Relaxed structures from a DFT study of interstitial O at the coincidence interface of RuAl(110) with N-terminated TiN(111)

They can include metastable forms and reference structures, such as a clean host or a free molecule. Learned potentials proposed many of the starting structures, and made any amorphous part.

A periodic cell (Al78N84ORu78Ti63), relaxed in r2SCAN with the first 68 atoms held:
304
Lattice="-2.9827 8.4365 0 -17.8964 -4.2182 0 0.0428 -0.6317 20.9972" pbc="T T T"
Ti -6.276 -0.769 17.341
Ti -1.321 0.802 17.264
Ti -15.205 1.019 17.34
Ti -4.257 1.421 17.283
Ti -18.213 1.636 17.342
Ti -11.225 5.445 17.327
Ti -3.301 6.458 17.33
Ti -16.229 -4.036 17.393
Ti -11.24 -2.417 17.398
Ti -17.233 -1.185 17.447
Ti -9.238 -0.168 17.371
Ti -12.188 0.432 17.402
Ti -7.21 2.055 17.411
Ti -16.2 3.789 17.416
Ti -5.223 4.242 17.444
Ti -8.235 4.855 17.353
Ti -6.272 7.06 17.384
Ti -14.247 -1.791 17.511
Ti -10.185 2.658 17.452
Ti -13.209 3.204 17.458
Ti -2.273 3.633 17.485
N -17.883 -4.485 18.329
N -19.894 1.172 18.316
N -3.921 3.05 18.325
N -17.866 3.3 18.32
N -6.909 3.782 18.322
N -18.877 -1.853 18.401
N -2.942 0.342 18.428
N -14.887 2.618 18.404
N -9.933 4.431 18.433
N -4.916 5.973 18.383
N -15.898 -2.361 18.492
N -10.828 -0.698 18.526
N -16.986 0.495 18.493
N -5.899 0.877 18.505
N -8.864 1.602 18.53
N -11.845 2.06 18.506
N -12.892 4.904 18.521
N -12.853 -2.908 18.565
N -7.933 -1.406 18.616
N -13.88 -0.031 18.613
N -7.905 6.545 18.618
Ru -12.301 -0.96 19.931
Ru -15.267 -0.964 19.99
Ru -9.402 -0.799 20.03
Ru -6.415 -0.804 19.986
Al -1.974 1.276 20.005
Ru -18.279 -0.886 20.083
Ru -3.489 -0.833 20.1
Al -13.861 1.266 20.127
Ru -9.4 3.31 20.069
Ru -12.399 3.364 20.076
Al -10.833 5.459 20.068
Al -16.813 -3.007 20.161
Al -10.811 -3.02 20.215
Al -19.839 1.221 20.199
Al -16.813 1.253 20.227
Al -10.934 1.277 20.153
Al -7.927 1.266 20.227
Al -4.974 1.277 20.187
Ru -18.278 3.332 20.22
Ru -3.528 3.348 20.229
Ru -15.349 3.351 20.187
Ru -6.46 3.392 20.171
Al -7.901 5.463 20.235
Al -4.966 5.511 20.235
Ru -3.383 7.598 20.181
Al -13.825 -3.034 20.267
Ru -18.416 -2.36 1.16
Ru -15.413 -2.362 1.213
Ru -12.383 -2.34 1.223
Al -16.879 -0.257 1.235
Al -13.907 -0.262 1.238
Ru -15.365 1.832 1.176
Ru -12.412 1.832 1.154
Ru -9.448 1.83 1.204
Ru -18.374 1.864 1.2
Ru -6.458 1.861 1.215
Ru -3.458 1.891 1.177
Al -13.864 3.969 1.242
Al -10.918 3.962 1.202
Ru -12.384 6.11 1.179
Ru -9.459 6.092 1.151
Ru -6.479 6.09 1.243
Ru -3.48 6.079 1.208
Al -10.933 -0.248 1.257
Al -7.909 -0.243 1.267
Al -4.966 -0.233 1.268
Al -2.03 -0.243 1.254
Al -19.903 3.968 1.302
Al -16.864 3.97 1.314
Al -7.979 3.968 1.272
Al -4.989 3.983 1.343
Al -1.937 3.982 1.26
Al -16.93 -2.363 3.307
Al -13.898 -2.364 3.332
Al -10.899 -2.364 3.328
Ru -15.412 -0.256 3.317
Ru -12.415 -0.255 3.328
Ru -9.417 -0.253 3.337
Ru -18.385 -0.249 3.341
Ru -6.445 -0.248 3.345
Al -10.935 1.849 3.325
Al -19.877 1.865 3.333
Al -16.889 1.863 3.313
Al -13.898 1.852 3.314
Al -7.932 1.857 3.333
Al -4.946 1.865 3.333
Al -1.992 1.863 3.322
Ru -15.377 3.967 3.344
Ru -12.403 3.954 3.313
Ru -9.447 3.961 3.326
Al -10.911 6.071 3.311
Al -7.967 6.074 3.326
Al -4.965 6.075 3.339
Ru -3.496 8.191 3.348
Ru -3.478 -0.244 3.35
Ru -18.387 3.972 3.36
Ru -6.466 3.964 3.371
Ru -3.459 3.967 3.364
Ru -18.412 -2.36 5.44
Ru -15.427 -2.373 5.399
Ru -12.395 -2.357 5.439
Ru -9.407 -2.376 5.417
Al -13.955 -0.265 5.417
Al -10.879 -0.256 5.417
Ru -12.43 1.832 5.437
Ru -18.385 1.859 5.446
Ru -15.414 1.858 5.425
Ru -9.407 1.86 5.413
Al -19.896 3.963 5.447
Ru -9.435 6.07 5.437
Ru -6.458 6.076 5.436
Ru -3.476 6.074 5.449
Al -16.913 -0.255 5.457
Al -7.912 -0.252 5.459
Al -4.963 -0.254 5.463
Al -2.006 -0.251 5.457
Ru -6.431 1.858 5.46
Ru -3.48 1.864 5.474
Al -10.933 3.947 5.451
Al -16.874 3.97 5.455
Al -13.891 3.958 5.455
Al -7.944 3.966 5.455
Al -4.95 3.97 5.467
Al -1.987 3.97 5.472
Al -13.968 -2.368 7.435
Al -10.857 1.844 7.444
Al -16.928 -2.363 7.472
Al -10.816 -2.386 7.501
Ru -12.412 -0.267 7.465
Ru -9.401 -0.274 7.55
Al -19.879 1.863 7.545
Al -16.916 1.866 7.536
Al -13.993 1.86 7.512
Al -7.895 1.852 7.514
Al -10.906 6.05 7.514
Al -7.967 6.063 7.517
Al -4.956 6.07 7.532
Ru -6.413 -0.272 7.627
Ru -3.499 -0.285 7.609
Ru -0.526 -0.277 7.563
Ru -18.424 -0.226 7.61
Ru -15.425 -0.246 7.571
Al -4.96 1.861 7.587
Al -2.021 1.854 7.552
Ru -12.418 3.925 7.602
Ru -18.388 3.957 7.559
Ru -15.383 3.98 7.619
Ru -9.418 3.959 7.58
Ru -6.432 3.991 7.585
Ru -3.472 3.991 7.636
Ru -12.484 -2.466 9.473
O -12.395 -0.306 9.49
Ru -12.337 1.862 9.499
Al -19.927 3.999 9.52
Ru -18.391 -2.38 9.61
Ru -15.486 -2.363 9.578
Al -16.953 -0.277 9.57
Al -7.892 -0.277 9.552
Al -2.052 -0.222 9.579
Ru -9.345 1.796 9.622
Al -10.867 3.873 9.619
Al -7.899 3.932 9.563
Al -4.905 3.918 9.638
Al -16.96 3.986 9.623
Ru -9.335 -2.431 9.679
Al -10.641 -0.353 9.708
Al -5.002 -0.27 9.72
Al -14.154 -0.243 9.72
Ru -3.443 1.831 9.721
Ru -15.504 1.869 9.706
Ru -6.43 1.882 9.721
Al -1.983 3.927 9.671
Ru -18.48 1.941 9.803
Al -13.858 3.911 9.801
Ru -9.422 5.987 9.808
Ru -6.435 5.994 9.765
Ru -3.547 6.148 9.86
N -7.929 -1.348 11.177
N -0.009 -0.316 11.23
N -1.967 5.242 11.181
N -7.908 6.612 11.178
N -2.949 0.299 11.274
N -16.747 0.508 11.299
N -3.996 3.144 11.289
N -17.844 3.356 11.305
N -6.974 3.601 11.266
N -9.945 4.325 11.294
N -5.013 5.906 11.27
N -18.853 -1.623 11.387
N -5.911 0.774 11.366
N -14.868 2.854 11.389
N -12.898 4.876 11.376
N -12.842 -2.908 11.45
N -15.877 -2.303 11.489
N -10.879 -0.713 11.547
N -8.933 1.431 11.494
N -11.932 2.147 11.479
N -13.886 -0.166 11.572
Ti -13.583 1.601 12.313
Ti -2.633 2.001 12.339
Ti -16.516 2.187 12.349
Ti -5.652 2.547 12.348
Ti -19.491 2.789 12.293
Ti -14.511 -3.39 12.378
Ti -17.543 -2.802 12.378
Ti -9.558 -1.853 12.416
Ti -7.605 0.357 12.447
Ti -10.611 0.999 12.403
Ti -8.622 3.158 12.384
Ti -3.649 4.775 12.393
Ti -6.598 5.374 12.428
Ti -4.604 7.624 12.399
Ti -12.532 -1.226 12.489
Ti -15.548 -0.645 12.494
Ti -4.617 -0.239 12.465
Ti -18.545 -0.026 12.458
Ti -11.588 3.789 12.516
Ti -14.532 4.43 12.523
Ti -9.56 5.971 12.46
N -1.314 0.847 13.639
N -18.195 1.669 13.63
N -2.298 3.662 13.647
N -5.276 4.231 13.637
N -3.288 6.458 13.607
N -6.275 7.037 13.641
N -16.22 -4.008 13.667
N -17.209 -1.171 13.699
N -6.273 -0.795 13.686
N -9.233 -0.185 13.744
N -15.212 1.057 13.716
N -4.284 1.443 13.655
N -7.257 2.024 13.685
N -10.236 2.637 13.727
N -13.216 3.232 13.743
N -16.205 3.851 13.727
N -8.247 4.837 13.654
N -11.224 5.467 13.699
N -11.218 -2.372 13.765
N -14.208 -1.803 13.758
N -12.225 0.436 13.764
Ti -17.868 -4.54 14.817
Ti -2.97 0.264 14.842
Ti -15.885 -2.307 14.941
Ti -18.878 -1.706 14.868
Ti -7.899 -1.325 14.915
Ti -16.878 0.504 14.906
Ti -5.943 0.879 14.89
Ti -19.866 1.124 14.858
Ti -8.902 1.504 14.942
Ti -14.865 2.705 14.931
Ti -3.939 3.114 14.856
Ti -17.861 3.302 14.859
Ti -6.927 3.71 14.869
Ti -9.894 4.329 14.912
Ti -4.98 5.93 14.867
Ti -7.934 6.532 14.889
Ti -12.896 -2.902 14.982
Ti -10.853 -0.723 14.954
Ti -13.876 -0.126 14.959
Ti -11.907 2.099 14.951
Ti -12.874 4.942 14.961
N -1.642 -0.851 16.047
N -14.536 -3.431 16.13
N -17.54 -2.85 16.063
N -4.614 -0.258 16.105
N -18.542 -0.057 16.101
N -7.588 0.372 16.149
N -2.633 1.98 16.053
N -16.545 2.169 16.107
N -5.602 2.581 16.081
N -19.53 2.797 16.051
N -8.578 3.187 16.121
N -11.555 3.768 16.144
N -3.62 4.78 16.057
N -6.592 5.397 16.081
N -9.561 6.002 16.115
N -9.563 -1.831 16.161
N -12.556 -1.248 16.195
N -15.551 -0.674 16.171
N -10.561 0.98 16.165
N -13.549 1.552 16.154
N -14.53 4.364 16.159

A periodic cell (Al78N84ORu78Ti63), relaxed in r2SCAN with the first 68 atoms held:
304
Lattice="-2.9827 8.4365 0 -17.8964 -4.2182 0 0.0428 -0.6317 20.9972" pbc="T T T"
Ti -6.276 -0.769 17.341
Ti -1.321 0.802 17.264
Ti -15.205 1.019 17.34
Ti -4.257 1.421 17.283
Ti -18.213 1.636 17.342
Ti -11.225 5.445 17.327
Ti -3.301 6.458 17.33
Ti -16.229 -4.036 17.393
Ti -11.24 -2.417 17.398
Ti -17.233 -1.185 17.447
Ti -9.238 -0.168 17.371
Ti -12.188 0.432 17.402
Ti -7.21 2.055 17.411
Ti -16.2 3.789 17.416
Ti -5.223 4.242 17.444
Ti -8.235 4.855 17.353
Ti -6.272 7.06 17.384
Ti -14.247 -1.791 17.511
Ti -10.185 2.658 17.452
Ti -13.209 3.204 17.458
Ti -2.273 3.633 17.485
N -17.883 -4.485 18.329
N -19.894 1.172 18.316
N -3.921 3.05 18.325
N -17.866 3.3 18.32
N -6.909 3.782 18.322
N -18.877 -1.853 18.401
N -2.942 0.342 18.428
N -14.887 2.618 18.404
N -9.933 4.431 18.433
N -4.916 5.973 18.383
N -15.898 -2.361 18.492
N -10.828 -0.698 18.526
N -16.986 0.495 18.493
N -5.899 0.877 18.505
N -8.864 1.602 18.53
N -11.845 2.06 18.506
N -12.892 4.904 18.521
N -12.853 -2.908 18.565
N -7.933 -1.406 18.616
N -13.88 -0.031 18.613
N -7.905 6.545 18.618
Ru -12.301 -0.96 19.931
Ru -15.267 -0.964 19.99
Ru -9.402 -0.799 20.03
Ru -6.415 -0.804 19.986
Al -1.974 1.276 20.005
Ru -18.279 -0.886 20.083
Ru -3.489 -0.833 20.1
Al -13.861 1.266 20.127
Ru -9.4 3.31 20.069
Ru -12.399 3.364 20.076
Al -10.833 5.459 20.068
Al -16.813 -3.007 20.161
Al -10.811 -3.02 20.215
Al -19.839 1.221 20.199
Al -16.813 1.253 20.227
Al -10.934 1.277 20.153
Al -7.927 1.266 20.227
Al -4.974 1.277 20.187
Ru -18.278 3.332 20.22
Ru -3.528 3.348 20.229
Ru -15.349 3.351 20.187
Ru -6.46 3.392 20.171
Al -7.901 5.463 20.235
Al -4.966 5.511 20.235
Ru -3.383 7.598 20.181
Al -13.825 -3.034 20.267
Ru -15.412 -2.35 1.212
Ru -18.411 -2.345 1.162
Ru -12.38 -2.324 1.222
Al -16.871 -0.244 1.238
Al -13.908 -0.25 1.236
Ru -15.363 1.847 1.175
Ru -12.41 1.843 1.152
Ru -9.441 1.844 1.201
Ru -18.371 1.875 1.201
Ru -6.456 1.875 1.216
Ru -3.457 1.905 1.177
Al -13.861 3.982 1.238
Al -10.914 3.976 1.199
Ru -12.379 6.122 1.177
Ru -9.457 6.107 1.151
Ru -6.476 6.105 1.244
Ru -3.48 6.093 1.206
Al -10.923 -0.235 1.252
Al -7.907 -0.23 1.27
Al -4.962 -0.219 1.267
Al -2.026 -0.228 1.255
Al -19.903 3.983 1.302
Al -16.863 3.985 1.312
Al -7.973 3.983 1.269
Al -4.987 3.998 1.343
Al -1.938 3.996 1.258
Al -16.912 -2.33 3.323
Al -13.899 -2.334 3.329
Al -10.888 -2.337 3.32
Ru -18.384 -0.219 3.332
Ru -15.399 -0.224 3.319
Ru -12.401 -0.226 3.32
Ru -9.413 -0.228 3.345
Ru -6.44 -0.221 3.345
Al -19.879 1.898 3.326
Al -16.88 1.892 3.317
Al -13.899 1.88 3.308
Al -10.913 1.879 3.303
Al -7.927 1.883 3.334
Al -4.944 1.894 3.334
Al -1.992 1.892 3.317
Ru -15.372 3.991 3.338
Ru -12.394 3.988 3.305
Ru -9.437 3.991 3.321
Al -10.907 6.101 3.318
Al -7.962 6.103 3.325
Al -4.96 6.105 3.34
Ru -3.475 -0.215 3.351
Ru -0.507 -0.213 3.351
Ru -18.382 4.008 3.358
Ru -6.462 3.992 3.37
Ru -3.455 3.997 3.365
Ru -18.417 -2.313 5.431
Ru -15.39 -2.291 5.432
Ru -12.38 -2.325 5.418
Ru -9.412 -2.328 5.429
Al -16.937 -0.205 5.434
Al -13.864 -0.208 5.414
Al -10.898 -0.212 5.434
Ru -18.396 1.911 5.43
Ru -15.4 1.89 5.433
Ru -12.389 1.904 5.386
Ru -9.401 1.899 5.414
Al -19.882 4.028 5.447
Al -16.871 4.017 5.445
Al -13.881 4.001 5.44
Al -10.914 4.005 5.441
Ru -9.425 6.114 5.439
Ru -6.454 6.119 5.436
Al -7.905 -0.211 5.459
Al -4.963 -0.209 5.466
Al -2.003 -0.206 5.461
Ru -6.428 1.9 5.465
Ru -3.481 1.908 5.471
Al -7.937 4.007 5.453
Al -4.948 4.017 5.466
Al -1.985 4.019 5.477
Ru -3.468 6.125 5.453
Al -13.834 1.906 7.439
Al -10.873 1.892 7.436
Al -16.952 -2.302 7.45
Al -13.829 -2.314 7.481
Al -10.864 -2.322 7.526
Ru -15.397 -0.176 7.475
Ru -9.388 -0.22 7.544
Al -19.879 1.938 7.547
Al -16.971 1.943 7.502
Al -7.895 1.904 7.524
Al -2.03 1.913 7.541
Al -10.903 6.113 7.519
Al -7.961 6.113 7.518
Al -4.949 6.132 7.532
Ru -18.408 -0.16 7.622
Ru -12.379 -0.21 7.55
Ru -6.415 -0.221 7.641
Ru -3.5 -0.236 7.604
Ru -0.519 -0.206 7.573
Al -4.961 1.914 7.59
Ru -18.373 4.044 7.551
Ru -15.363 4.009 7.588
Ru -12.4 4.003 7.581
Ru -9.408 4.013 7.571
Ru -6.428 4.042 7.588
Ru -3.477 4.054 7.637
Ru -15.469 -2.283 9.471
O -15.371 -0.102 9.501
Ru -15.336 2.059 9.5
Al -19.899 4.125 9.534
Ru -12.409 -2.359 9.62
Ru -18.424 -2.28 9.604
Al -10.843 -0.26 9.553
Al -7.925 -0.213 9.567
Al -2.053 -0.16 9.567
Ru -12.269 1.915 9.552
Ru -9.367 1.854 9.627
Al -10.844 3.982 9.587
Al -7.897 3.979 9.572
Al -16.95 4.086 9.648
Ru -9.345 -2.35 9.704
Al -13.617 -0.188 9.714
Al -5.004 -0.21 9.725
Al -17.129 -0.129 9.744
Ru -6.428 1.936 9.727
Ru -3.446 1.882 9.714
Al -4.91 3.982 9.655
Al -2.027 4.018 9.655
Ru -18.478 2.031 9.762
Al -13.795 4.003 9.754
Ru -9.411 6.046 9.806
Ru -6.437 6.059 9.76
Ru -3.527 6.249 9.888
N -7.931 -1.33 11.17
N 0.003 -0.334 11.241
N -1.949 5.233 11.197
N -7.913 6.605 11.197
N -2.958 0.306 11.266
N -3.992 3.152 11.293
N -17.844 3.343 11.313
N -6.981 3.599 11.274
N -9.938 4.33 11.286
N -5.019 5.88 11.268
N -18.847 -1.66 11.437
N -10.923 -0.777 11.404
N -5.912 0.775 11.355
N -14.883 2.763 11.395
N -12.905 4.856 11.361
N -12.875 -2.996 11.464
N -15.837 -2.309 11.469
N -16.879 0.378 11.537
N -8.927 1.414 11.469
N -11.92 2.133 11.482
N -13.839 -0.178 11.571
Ti -17.504 -2.815 12.344
Ti -2.634 1.993 12.342
Ti -16.531 2.145 12.284
Ti -5.658 2.542 12.345
Ti -19.505 2.747 12.267
Ti -14.529 -3.429 12.418
Ti -9.567 -1.87 12.419
Ti -7.608 0.344 12.449
Ti -10.614 0.954 12.353
Ti -13.564 1.569 12.351
Ti -8.631 3.146 12.384
Ti -3.662 4.762 12.405
Ti -6.607 5.37 12.418
Ti -4.605 7.613 12.389
Ti -12.52 -1.284 12.468
Ti -15.512 -0.654 12.511
Ti -4.619 -0.244 12.47
Ti -11.582 3.773 12.494
Ti -14.535 4.37 12.525
Ti -9.562 5.971 12.458
Ti -18.526 -0.077 12.557
N -1.314 0.826 13.644
N -5.285 4.225 13.641
N -3.288 6.447 13.605
N -6.277 7.032 13.638
N -16.222 -4.027 13.674
N -11.218 -2.396 13.743
N -17.199 -1.221 13.735
N -6.28 -0.799 13.685
N -9.249 -0.197 13.715
N -15.202 1.03 13.729
N -4.291 1.437 13.658
N -18.207 1.652 13.661
N -7.262 2.018 13.68
N -10.237 2.62 13.714
N -13.209 3.217 13.743
N -2.323 3.642 13.673
N -16.205 3.812 13.729
N -8.251 4.83 13.651
N -11.228 5.455 13.688
N -14.205 -1.825 13.77
N -12.213 0.412 13.759
Ti -17.864 -4.554 14.815
Ti -2.978 0.254 14.844
Ti -15.889 -2.322 14.948
Ti -18.894 -1.736 14.895
Ti -7.905 -1.329 14.907
Ti -10.858 -0.732 14.93
Ti -16.866 0.482 14.931
Ti -5.953 0.873 14.889
Ti -19.884 1.107 14.88
Ti -8.912 1.491 14.929
Ti -11.892 2.092 14.942
Ti -14.873 2.683 14.928
Ti -3.943 3.099 14.864
Ti -17.853 3.269 14.869
Ti -6.93 3.706 14.869
Ti -9.9 4.324 14.905
Ti -12.876 4.929 14.948
Ti -4.986 5.928 14.865
Ti -7.941 6.527 14.888
Ti -12.888 -2.92 14.991
Ti -13.85 -0.154 14.964
N -1.646 -0.856 16.047
N -14.53 -3.446 16.132
N -17.535 -2.862 16.07
N -4.618 -0.262 16.105
N -18.542 -0.068 16.111
N -7.592 0.367 16.146
N -2.64 1.968 16.062
N -16.54 2.159 16.114
N -5.616 2.575 16.085
N -19.534 2.788 16.055
N -8.582 3.182 16.114
N -11.555 3.76 16.141
N -3.629 4.773 16.064
N -6.597 5.393 16.081
N -9.567 5.997 16.111
N -9.564 -1.836 16.153
N -12.549 -1.258 16.196
N -15.542 -0.683 16.176
N -10.563 0.971 16.161
N -13.542 1.541 16.151
N -14.523 4.354 16.159

A periodic cell (Al78N84ORu78Ti63), relaxed in r2SCAN with the first 68 atoms held:
304
Lattice="-2.9827 8.4365 0 -17.8964 -4.2182 0 0.0428 -0.6317 20.9972" pbc="T T T"
Ti -6.276 -0.769 17.341
Ti -1.321 0.802 17.264
Ti -15.205 1.019 17.34
Ti -4.257 1.421 17.283
Ti -18.213 1.636 17.342
Ti -11.225 5.445 17.327
Ti -3.301 6.458 17.33
Ti -16.229 -4.036 17.393
Ti -11.24 -2.417 17.398
Ti -17.233 -1.185 17.447
Ti -9.238 -0.168 17.371
Ti -12.188 0.432 17.402
Ti -7.21 2.055 17.411
Ti -16.2 3.789 17.416
Ti -5.223 4.242 17.444
Ti -8.235 4.855 17.353
Ti -6.272 7.06 17.384
Ti -14.247 -1.791 17.511
Ti -10.185 2.658 17.452
Ti -13.209 3.204 17.458
Ti -2.273 3.633 17.485
N -17.883 -4.485 18.329
N -19.894 1.172 18.316
N -3.921 3.05 18.325
N -17.866 3.3 18.32
N -6.909 3.782 18.322
N -18.877 -1.853 18.401
N -2.942 0.342 18.428
N -14.887 2.618 18.404
N -9.933 4.431 18.433
N -4.916 5.973 18.383
N -15.898 -2.361 18.492
N -10.828 -0.698 18.526
N -16.986 0.495 18.493
N -5.899 0.877 18.505
N -8.864 1.602 18.53
N -11.845 2.06 18.506
N -12.892 4.904 18.521
N -12.853 -2.908 18.565
N -7.933 -1.406 18.616
N -13.88 -0.031 18.613
N -7.905 6.545 18.618
Ru -12.301 -0.96 19.931
Ru -15.267 -0.964 19.99
Ru -9.402 -0.799 20.03
Ru -6.415 -0.804 19.986
Al -1.974 1.276 20.005
Ru -18.279 -0.886 20.083
Ru -3.489 -0.833 20.1
Al -13.861 1.266 20.127
Ru -9.4 3.31 20.069
Ru -12.399 3.364 20.076
Al -10.833 5.459 20.068
Al -16.813 -3.007 20.161
Al -10.811 -3.02 20.215
Al -19.839 1.221 20.199
Al -16.813 1.253 20.227
Al -10.934 1.277 20.153
Al -7.927 1.266 20.227
Al -4.974 1.277 20.187
Ru -18.278 3.332 20.22
Ru -3.528 3.348 20.229
Ru -15.349 3.351 20.187
Ru -6.46 3.392 20.171
Al -7.901 5.463 20.235
Al -4.966 5.511 20.235
Ru -3.383 7.598 20.181
Al -13.825 -3.034 20.267
Ru -18.415 -2.356 1.16
Ru -15.413 -2.358 1.211
Ru -12.383 -2.333 1.222
Al -16.876 -0.253 1.24
Al -13.91 -0.257 1.244
Ru -15.365 1.835 1.179
Ru -12.412 1.835 1.156
Ru -9.448 1.835 1.206
Ru -18.373 1.865 1.203
Ru -6.459 1.864 1.216
Ru -3.458 1.894 1.178
Al -13.864 3.973 1.24
Al -10.918 3.966 1.203
Ru -12.383 6.114 1.179
Ru -9.46 6.097 1.151
Ru -6.478 6.094 1.242
Ru -3.48 6.082 1.208
Al -10.93 -0.243 1.262
Al -7.912 -0.239 1.275
Al -4.966 -0.23 1.268
Al -2.029 -0.239 1.254
Al -19.903 3.97 1.302
Al -16.866 3.972 1.312
Al -7.976 3.972 1.272
Al -4.989 3.985 1.343
Al -1.936 3.985 1.261
Al -16.929 -2.355 3.305
Al -13.91 -2.353 3.315
Al -10.892 -2.357 3.32
Ru -18.383 -0.241 3.345
Ru -15.411 -0.242 3.334
Ru -12.414 -0.243 3.341
Ru -6.444 -0.243 3.349
Al -19.876 1.872 3.333
Al -16.883 1.87 3.324
Al -13.9 1.858 3.323
Al -10.936 1.858 3.331
Al -7.933 1.86 3.337
Al -4.946 1.871 3.334
Al -1.991 1.87 3.321
Ru -15.379 3.971 3.337
Ru -12.403 3.965 3.309
Ru -9.444 3.966 3.325
Al -10.912 6.078 3.317
Al -7.963 6.079 3.321
Al -4.964 6.08 3.338
Ru -3.495 8.197 3.348
Ru -9.422 -0.248 3.355
Ru -3.477 -0.238 3.351
Ru -18.388 3.978 3.357
Ru -6.464 3.969 3.371
Ru -3.457 3.973 3.364
Ru -15.426 -2.352 5.394
Ru -12.409 -2.356 5.398
Ru -9.415 -2.361 5.43
Ru -18.41 -2.349 5.438
Al -13.916 -0.239 5.445
Al -10.923 -0.226 5.445
Ru -18.388 1.866 5.449
Ru -12.428 1.876 5.445
Ru -9.407 1.861 5.423
Al -19.893 3.976 5.444
Al -16.877 3.976 5.447
Al -13.899 3.978 5.438
Al -10.924 3.969 5.44
Ru -9.423 6.084 5.433
Ru -6.455 6.086 5.435
Ru -3.473 6.083 5.449
Al -16.908 -0.239 5.465
Al -7.912 -0.245 5.468
Al -4.96 -0.24 5.466
Al -2.003 -0.241 5.457
Ru -15.407 1.87 5.45
Ru -6.432 1.867 5.463
Ru -3.478 1.873 5.472
Al -7.942 3.973 5.452
Al -4.95 3.978 5.467
Al -1.985 3.978 5.475
Al -13.935 -2.34 7.388
Al -10.924 -2.242 7.396
Al -10.879 1.842 7.448
Al -16.926 -2.355 7.47
Al -19.878 1.874 7.546
Al -16.921 1.866 7.545
Al -7.895 1.866 7.52
Al -2.02 1.862 7.548
Al -10.885 6.086 7.495
Al -7.964 6.071 7.519
Al -4.952 6.082 7.533
Ru -12.422 -0.25 7.598
Ru -9.391 -0.273 7.578
Ru -6.406 -0.254 7.637
Ru -3.494 -0.276 7.608
Ru -0.516 -0.264 7.563
Ru -18.42 -0.221 7.618
Ru -15.423 -0.24 7.584
Al -13.95 1.844 7.553
Al -4.956 1.875 7.584
Ru -12.381 3.935 7.579
Ru -18.382 3.971 7.552
Ru -15.422 3.962 7.597
Ru -9.419 3.966 7.565
Ru -6.434 4.004 7.584
Ru -3.472 4.002 7.636
O -13.82 5.066 8.871
Al -19.918 4.023 9.524
Ru -18.394 -2.366 9.61
Ru -15.45 -2.352 9.554
Ru -12.703 -2.397 9.585
Al -16.925 -0.284 9.575
Al -10.873 -0.318 9.585
Al -13.924 -0.206 9.619
Al -7.895 -0.225 9.567
Al -2.044 -0.21 9.575
Ru -12.27 1.834 9.554
Ru -9.36 1.803 9.624
Al -16.984 3.926 9.62
Al -10.804 3.882 9.628
Al -7.903 3.936 9.561
Al -4.903 3.934 9.639
Al -4.991 -0.248 9.724
Ru -3.443 1.841 9.718
Ru -15.491 1.874 9.714
Ru -6.42 1.901 9.72
Al -1.988 3.934 9.668
Ru -9.215 -2.38 9.776
Ru -18.501 1.935 9.796
Ru -9.403 6.019 9.816
Ru -6.435 6.008 9.765
Ru -3.544 6.164 9.862
Al -13.753 3.692 10.068
N -7.92 -1.344 11.159
N -0.007 -0.318 11.228
N -1.968 5.236 11.186
N -7.904 6.603 11.182
N -2.951 0.299 11.27
N -16.748 0.497 11.302
N -3.993 3.145 11.289
N -17.849 3.337 11.311
N -6.971 3.599 11.266
N -9.934 4.33 11.315
N -5.012 5.9 11.269
N -18.852 -1.629 11.388
N -10.917 -0.749 11.435
N -5.909 0.771 11.363
N -14.865 2.824 11.435
N -12.905 4.858 11.388
N -12.844 -2.968 11.476
N -15.874 -2.303 11.462
N -13.858 -0.156 11.505
N -8.926 1.418 11.479
N -11.937 2.177 11.486
Ti -10.617 0.979 12.345
Ti -2.632 1.999 12.339
Ti -5.649 2.542 12.343
Ti -19.495 2.78 12.298
Ti -14.537 -3.409 12.388
Ti -17.537 -2.8 12.382
Ti -9.581 -1.856 12.429
Ti -12.541 -1.255 12.448
Ti -18.533 -0.028 12.448
Ti -7.601 0.345 12.447
Ti -13.556 1.562 12.375
Ti -16.508 2.169 12.374
Ti -8.617 3.146 12.384
Ti -3.647 4.77 12.396
Ti -6.593 5.368 12.427
Ti -4.6 7.623 12.394
Ti -15.531 -0.646 12.473
Ti -4.613 -0.242 12.468
Ti -11.571 3.784 12.549
Ti -9.548 5.965 12.472
Ti -14.546 4.417 12.601
N -1.313 0.844 13.637
N -18.195 1.661 13.634
N -2.294 3.659 13.647
N -5.275 4.227 13.637
N -3.287 6.456 13.607
N -6.272 7.034 13.641
N -16.218 -4.01 13.664
N -14.212 -1.805 13.744
N -17.201 -1.176 13.691
N -6.276 -0.798 13.684
N -9.247 -0.19 13.719
N -12.225 0.428 13.745
N -15.205 1.047 13.714
N -4.284 1.441 13.655
N -7.258 2.018 13.681
N -10.233 2.623 13.721
N -16.206 3.839 13.742
N -8.244 4.83 13.656
N -11.227 5.47 13.701
N -11.219 -2.368 13.757
N -13.208 3.229 13.77
Ti -17.867 -4.543 14.819
Ti -2.966 0.262 14.839
Ti -15.886 -2.308 14.932
Ti -18.878 -1.71 14.866
Ti -7.901 -1.325 14.913
Ti -10.869 -0.721 14.932
Ti -13.88 -0.132 14.947
Ti -16.874 0.494 14.901
Ti -5.945 0.876 14.888
Ti -19.863 1.119 14.859
Ti -8.914 1.496 14.928
Ti -14.861 2.695 14.949
Ti -3.942 3.109 14.859
Ti -17.855 3.298 14.866
Ti -6.926 3.707 14.868
Ti -9.891 4.327 14.915
Ti -4.978 5.929 14.866
Ti -7.935 6.532 14.891
Ti -12.898 -2.897 14.985
Ti -11.9 2.1 14.953
Ti -12.872 4.944 14.966
N -1.641 -0.852 16.046
N -14.538 -3.432 16.13
N -17.538 -2.85 16.061
N -4.613 -0.258 16.105
N -18.54 -0.059 16.101
N -7.589 0.371 16.147
N -2.631 1.978 16.052
N -16.545 2.165 16.11
N -5.603 2.58 16.081
N -19.531 2.794 16.052
N -8.578 3.183 16.118
N -11.554 3.765 16.147
N -3.619 4.777 16.057
N -6.591 5.394 16.08
N -9.562 6.002 16.115
N -9.566 -1.825 16.159
N -12.557 -1.247 16.196
N -15.549 -0.677 16.169
N -10.561 0.978 16.163
N -13.545 1.544 16.155
N -14.53 4.365 16.164
